Relaxed structures: P63/mmc Ti2AlC(0001) on F-43m SiC(110)

10 cells of Ti2AlC(0001) on 6 of SiC(110), with [1-100] along [1-1-2]; the film is strained by +0.8% and −1.2% in the plane and +0.2% along its normal. The learned potential PET-MAD placed the film on the substrate, for up to three pairs of terminations. DFT then relaxed up to 6 Å on each side of the interface, with the rest of the substrate held and the rest of the film rigid, and the same atoms of each slab alone.

The interface (20 Al, 92 C, 72 Si and 40 Ti atoms), relaxed in r2SCAN+rVV10:
224
Lattice="3.0762 4.3503 0 -12.3046 8.7007 0 0 0 44.8" pbc="T T F"
C -0.002 1.129 7.264
C -6.155 5.48 7.264
C -3.079 5.479 7.264
C -0.002 5.479 7.264
C -9.231 9.83 7.264
C -6.155 9.83 7.264
Si -1.542 1.952 7.502
Si -7.694 6.303 7.502
Si -4.618 6.303 7.502
Si -1.542 6.303 7.502
Si -10.77 10.653 7.502
Si -7.694 10.653 7.502
Si -0.001 0.003 8.733
Si -6.154 4.353 8.733
Si -3.077 4.353 8.733
Si -0.001 4.353 8.733
Si -9.23 8.703 8.733
Si -6.154 8.703 8.733
C -4.616 3.291 8.771
C -1.54 3.291 8.771
C 1.536 3.291 8.771
C -10.768 7.641 8.771
C -7.692 7.641 8.771
C -4.616 7.641 8.771
C -0.002 1.085 10.315
Si -1.539 2.173 10.341
Si 1.537 2.173 10.341
C -6.154 5.435 10.315
C -3.078 5.435 10.315
C -0.002 5.435 10.315
Si -7.692 6.523 10.341
Si -4.616 6.523 10.341
Si -1.539 6.523 10.341
C -9.23 9.785 10.315
C -6.154 9.785 10.315
Si -7.692 10.873 10.341
Si -0.001 0.003 11.856
C -4.616 3.267 11.86
C -1.54 3.267 11.86
C 1.536 3.267 11.86
Si -6.153 4.353 11.856
Si -3.077 4.353 11.856
Si -0.001 4.353 11.856
C -10.768 7.617 11.86
C -7.692 7.617 11.86
C -4.616 7.617 11.86
Si -9.229 8.703 11.856
Si -6.153 8.703 11.856
C 0 1.088 13.395
Si -1.538 2.175 13.395
Si 1.538 2.175 13.395
C -6.152 5.438 13.395
C -3.076 5.438 13.395
C 0 5.438 13.395
Si -7.69 6.526 13.395
Si -4.614 6.526 13.395
Si -1.538 6.526 13.395
C -9.229 9.788 13.395
C -6.152 9.788 13.395
Si -7.69 10.876 13.395
Si 0 0 14.933
C -4.614 3.263 14.933
C -1.538 3.263 14.933
C 1.538 3.263 14.933
Si -6.152 4.35 14.933
Si -3.076 4.35 14.933
Si 0 4.35 14.933
C -10.767 7.613 14.933
C -7.69 7.613 14.933
C -4.614 7.613 14.933
Si -9.229 8.701 14.933
Si -6.152 8.701 14.933
C 0 1.088 16.471
Si -1.538 2.175 16.471
Si 1.538 2.175 16.471
C -6.152 5.438 16.471
C -3.076 5.438 16.471
C 0 5.438 16.471
Si -7.69 6.526 16.471
Si -4.614 6.526 16.471
Si -1.538 6.526 16.471
C -9.229 9.788 16.471
C -6.152 9.788 16.471
Si -7.69 10.876 16.471
Si 0 0 18.009
C -4.614 3.263 18.009
C -1.538 3.263 18.009
C 1.538 3.263 18.009
Si -6.152 4.35 18.009
Si -3.076 4.35 18.009
Si 0 4.35 18.009
C -10.767 7.613 18.009
C -7.69 7.613 18.009
C -4.614 7.613 18.009
Si -9.229 8.701 18.009
Si -6.152 8.701 18.009
C -0.001 1.096 19.542
Si 1.536 2.181 19.542
C -6.155 5.422 19.545
C -3.071 5.448 19.547
Si -7.696 6.508 19.528
C -9.229 9.796 19.532
C -6.16 9.78 19.536
Si -1.537 2.187 19.566
C 0.002 5.445 19.556
Si -4.621 6.519 19.558
Si -1.53 6.536 19.567
Si -7.691 10.878 19.551
C -7.704 7.581 21.049
Si -9.214 8.696 21.049
Si -0.005 0.007 21.071
C -4.596 3.278 21.128
C -1.537 3.283 21.127
C 1.538 3.27 21.077
Si -3.067 4.38 21.087
Si 0.004 4.369 21.102
C -10.763 7.629 21.097
C -4.635 7.598 21.116
Si -6.179 8.674 21.056
Si -3.084 8.677 21.081
C 0.001 1.114 22.597
C -6.186 5.409 22.596
C -3.069 5.525 22.602
Si -7.729 6.467 22.575
C -9.198 9.805 22.555
C -6.188 9.758 22.575
Si -10.736 10.853 22.596
Si -1.536 2.205 22.701
C 0.014 5.464 22.661
Si -4.667 6.528 22.697
Si -1.508 6.591 22.729
Si -7.678 10.905 22.658
C -7.74 7.513 24.046
Si -9.166 8.679 24.028
C 1.618 3.162 24.105
Si 0.119 4.245 24.113
Si -3.022 4.464 24.079
Si -6.303 8.635 24.067
Si -3.196 8.709 24.149
Si -9.207 13.029 24.074
C -10.721 7.634 24.243
C -4.609 3.346 24.332
C -1.535 3.276 24.284
C -4.686 7.515 24.33
Ti -0.785 2.134 26.148
Ti -8.04 7.425 26.133
Ti -10.619 9.044 26.14
Ti -7.774 10.428 26.103
Ti 1.906 3.507 26.178
Ti -5.542 5.725 26.222
Ti -2.841 6.916 26.179
Ti -5.152 8.696 26.219
Ti -3.199 3.826 26.339
Ti -0.529 5.199 26.331
C 0.979 1.983 27.293
C -6.308 7.283 27.313
C -8.804 8.986 27.33
C -6.025 10.308 27.279
C -8.544 11.99 27.29
C -1.454 3.717 27.43
C 1.276 5.07 27.383
C -3.874 5.491 27.394
C -3.499 8.563 27.394
C -1.169 6.788 27.457
Ti -9.831 7.53 28.449
Ti -9.554 10.557 28.43
Ti -0.018 0.548 28.484
Ti 0.299 3.57 28.521
Ti -7.353 5.829 28.489
Ti -4.581 7.123 28.524
Ti -7.045 8.862 28.461
Ti -2.469 2.282 28.561
Ti -4.922 4.065 28.557
Ti -2.173 5.344 28.577
Al -0.706 2.178 30.776
Al 2.063 3.483 30.776
Al -3.167 3.918 30.776
Al -0.398 5.223 30.776
Al -5.627 5.658 30.776
Al -2.859 6.963 30.776
Al -8.088 7.398 30.776
Al -5.32 8.704 30.776
Al -10.549 9.139 30.776
Al -7.781 10.444 30.776
Ti 0.008 0.578 33.026
Ti -2.453 2.318 33.026
Ti 0.315 3.623 33.026
Ti -4.914 4.059 33.026
Ti -2.146 5.364 33.026
Ti -7.375 5.799 33.026
Ti -4.607 7.104 33.026
Ti -9.836 7.539 33.026
Ti -7.067 8.844 33.026
Ti -9.528 10.584 33.026
C 1.033 2.026 34.175
C -1.428 3.766 34.175
C 1.34 5.071 34.175
C -3.889 5.506 34.175
C -1.121 6.811 34.175
C -6.35 7.246 34.175
C -3.582 8.552 34.175
C -8.811 8.987 34.175
C -6.043 10.292 34.175
C -8.504 12.032 34.175
Ti -0.712 2.17 35.338
Ti 2.056 3.475 35.338
Ti -3.173 3.91 35.338
Ti -0.405 5.215 35.338
Ti -5.634 5.65 35.338
Ti -2.866 6.955 35.338
Ti -8.095 7.39 35.338
Ti -5.327 8.695 35.338
Ti -10.556 9.13 35.338
Ti -7.788 10.435 35.338
Al -0.002 0.556 37.575
Al -2.463 2.296 37.575
Al 0.306 3.601 37.575
Al -4.924 4.036 37.575
Al -2.155 5.341 37.575
Al -7.385 5.776 37.575
Al -4.616 7.081 37.575
Al -9.845 7.516 37.575
Al -7.077 8.821 37.575
Al -9.538 10.562 37.575

The strained slab of P63/mmc Ti2AlC(0001) alone (20 Al, 20 C and 40 Ti atoms), relaxed in r2SCAN+rVV10:
80
Lattice="3.0762 4.3503 0 -12.3046 8.7007 0 0 0 25.6" pbc="T T F"
Ti -0.738 2.165 7.117
Ti 2.03 3.47 7.117
Ti -3.199 3.906 7.117
Ti -0.431 5.21 7.117
Ti -5.66 5.646 7.117
Ti -2.892 6.95 7.117
Ti -8.121 7.386 7.117
Ti -5.352 8.691 7.117
Ti -10.582 9.126 7.117
Ti -7.813 10.431 7.117
C 1.007 2.024 8.241
C -1.454 3.764 8.241
C 1.315 5.069 8.241
C -3.915 5.504 8.241
C -1.146 6.809 8.241
C -6.375 7.244 8.241
C -3.607 8.549 8.241
C -8.836 8.984 8.241
C -6.068 10.289 8.241
C -8.529 12.03 8.241
Ti -0.017 0.575 9.413
Ti -2.478 2.315 9.413
Ti 0.29 3.62 9.413
Ti -4.939 4.055 9.413
Ti -2.171 5.36 9.413
Ti -7.4 5.795 9.413
Ti -4.631 7.1 9.413
Ti -9.861 7.535 9.413
Ti -7.092 8.84 9.413
Ti -9.553 10.581 9.413
Al -0.724 2.187 11.683
Al 2.045 3.492 11.683
Al -3.185 3.927 11.683
Al -0.416 5.232 11.683
Al -5.646 5.667 11.683
Al -2.877 6.972 11.683
Al -8.107 7.407 11.683
Al -5.338 8.712 11.683
Al -10.567 9.147 11.683
Al -7.799 10.452 11.683
Ti -0.01 0.587 13.934
Ti -2.471 2.327 13.934
Ti 0.297 3.632 13.934
Ti -4.932 4.067 13.934
Ti -2.164 5.372 13.934
Ti -7.393 5.807 13.934
Ti -4.625 7.112 13.934
Ti -9.854 7.547 13.934
Ti -7.085 8.852 13.934
Ti -9.546 10.593 13.934
C 1.014 2.034 15.082
C -1.446 3.775 15.082
C 1.322 5.08 15.082
C -3.907 5.515 15.082
C -1.139 6.82 15.082
C -6.368 7.255 15.082
C -3.6 8.56 15.082
C -8.829 8.995 15.082
C -6.061 10.3 15.082
C -8.522 12.04 15.082
Ti -0.73 2.178 16.245
Ti 2.038 3.483 16.245
Ti -3.191 3.918 16.245
Ti -0.423 5.223 16.245
Ti -5.652 5.658 16.245
Ti -2.884 6.963 16.245
Ti -8.113 7.398 16.245
Ti -5.345 8.704 16.245
Ti -10.574 9.139 16.245
Ti -7.806 10.444 16.245
Al -0.02 0.564 18.483
Al -2.481 2.304 18.483
Al 0.288 3.61 18.483
Al -4.942 4.045 18.483
Al -2.173 5.35 18.483
Al -7.403 5.785 18.483
Al -4.634 7.09 18.483
Al -9.864 7.525 18.483
Al -7.095 8.83 18.483
Al -9.556 10.57 18.483
